Relaxed crystal structures

ZrW2N4 (Pnnm), relaxed in r2SCAN:
{"group": "Pnnm", "cell": {"a": 10.813, "b": 4.976, "c": 2.971}, "sites": [["Zr", "2a", 0, 0, 0], ["W", "4g", 0.2446, 0.6522, 0], ["N", "4g", 0.1382, 0.3132, 0], ["N", "4g", 0.3722, 0.3236, 0]]}

ZrW2N4 (Pbcn), no spin, relaxed in r2SCAN:
{"group": "Pbcn", "cell": {"a": 10.97, "b": 5.771, "c": 5.025}, "sites": [["Zr", "4c", 0, 0.1842, 0.25], ["W", "8d", 0.2499, 0.8743, 0.4069], ["N", "8d", 0.1299, 0.881, 0.0735], ["N", "8d", 0.1365, 0.379, 0.0726]]}

ZrWRe2N6 (Cmcm), relaxed in r2SCAN:
{"group": "Cmcm", "cell": {"a": 8.487, "b": 4.919, "c": 10.955}, "sites": [["Zr", "4a", 0, 0, 0], ["W", "4c", 0, 0.3359, 0.25], ["Re", "8g", 0.1688, 0.8299, 0.25], ["N", "8f", 0, 0.6704, 0.1352], ["N", "16h", 0.1656, 0.1623, 0.1351]]}

ZrWRe2N6 (C2221), no spin, relaxed in r2SCAN:
{"group": "C222_1", "cell": {"a": 8.507, "b": 4.902, "c": 10.96}, "sites": [["Zr", "4a", 0.8346, 0, 0], ["W", "4b", 0, 0.8321, 0.25], ["Re", "8c", 0.8344, 0.3352, 0.2499], ["N", "8c", 0.8317, 0.6695, 0.1352], ["N", "8c", -0.001, 0.1671, 0.1351], ["N", "8c", 0.6691, 0.1663, 0.135]]}

Zr2Nb2MoN6 (Cmcm), relaxed in r2SCAN:
{"group": "Cmcm", "cell": {"a": 9.056, "b": 5.258, "c": 10.656}, "sites": [["Zr", "8e", 0.3328, 0, 0], ["Mo", "4c", 0, 0.3266, 0.25], ["Nb", "8g", 0.1628, 0.8381, 0.25], ["N", "8f", 0, 0.6565, 0.1277], ["N", "16h", 0.171, 0.172, 0.1281]]}

ZrWRe2N6 (Amm2), relaxed in r2SCAN:
{"group": "Amm2", "cell": {"a": 5.549, "b": 8.462, "c": 4.904}, "sites": [["Zr", "2a", 0, 0, 0], ["W", "2b", 0.5, 0, 0.3357], ["Re", "4e", 0.5, 0.1686, 0.8299], ["N", "4c", 0.2729, 0, 0.6739], ["N", "8f", 0.2733, 0.1637, 0.1601]]}

Zr2Nb2MoN6 (Amm2), no spin, relaxed in r2SCAN:
{"group": "Amm2", "cell": {"a": 5.424, "b": 9, "c": 5.222}, "sites": [["Zr", "4d", 0, 0.3325, 0], ["Mo", "2b", 0.5, 0, 0.3258], ["Nb", "4e", 0.5, 0.1622, 0.8389], ["N", "4c", 0.2604, 0, 0.6482], ["N", "8f", 0.2608, 0.1746, 0.1757]]}

ZrW2N4 (Pmc21), relaxed in r2SCAN:
{"group": "Pmc2_1", "cell": {"a": 5.523, "b": 5.751, "c": 5.023}, "sites": [["Zr", "2a", 0, 0.1674, 0.25], ["W", "2b", 0.5, 0.8708, 0.4166], ["W", "2b", 0.5, 0.3744, 0.4256], ["N", "4c", 0.262, 0.8852, 0.0827], ["N", "4c", 0.274, 0.3776, 0.0924]]}

ZrWRe2N6 (C2), relaxed in r2SCAN:
{"group": "C2", "cell": {"a": 8.481, "b": 4.888, "c": 6.215, "beta": 116.79}, "sites": [["Zr", "2a", 0, 0, 0], ["W", "2b", 0, 0.832, 0.5], ["Re", "4c", 0.1657, 0.3349, 0.4999], ["N", "4c", 0.0936, 0.6729, 0.2732], ["N", "4c", 0.254, 0.1645, 0.2727], ["N", "4c", 0.9279, 0.1649, 0.2731]]}

ZrWRe2N6 (Ama2), relaxed in r2SCAN:
{"group": "Ama2", "cell": {"a": 11.097, "b": 8.486, "c": 4.89}, "sites": [["Zr", "4a", 0, 0, 0], ["W", "4b", 0.25, 0.1669, 0.832], ["Re", "4b", 0.25, 0.8297, 0.832], ["Re", "4b", 0.25, 0.9983, 0.338], ["N", "8c", 0.1366, 0.9972, 0.6744], ["N", "8c", 0.1366, 0.1611, 0.1656], ["N", "8c", 0.1365, 0.8362, 0.1628]]}

ZrWRe2N6 (R3), relaxed in r2SCAN:
{"group": "R3", "cell": {"a": 5.17, "c": 14.571}, "sites": [["Re", "3a", 0, 0, 0.158], ["Re", "3a", 0, 0, 0.3571], ["Zr", "3a", 0, 0, 0.665], ["W", "3a", 0, 0, 0.867], ["N", "9b", 0.3233, 0.0271, 0.2606], ["N", "9b", 0.6568, 0.0049, 0.764]]}
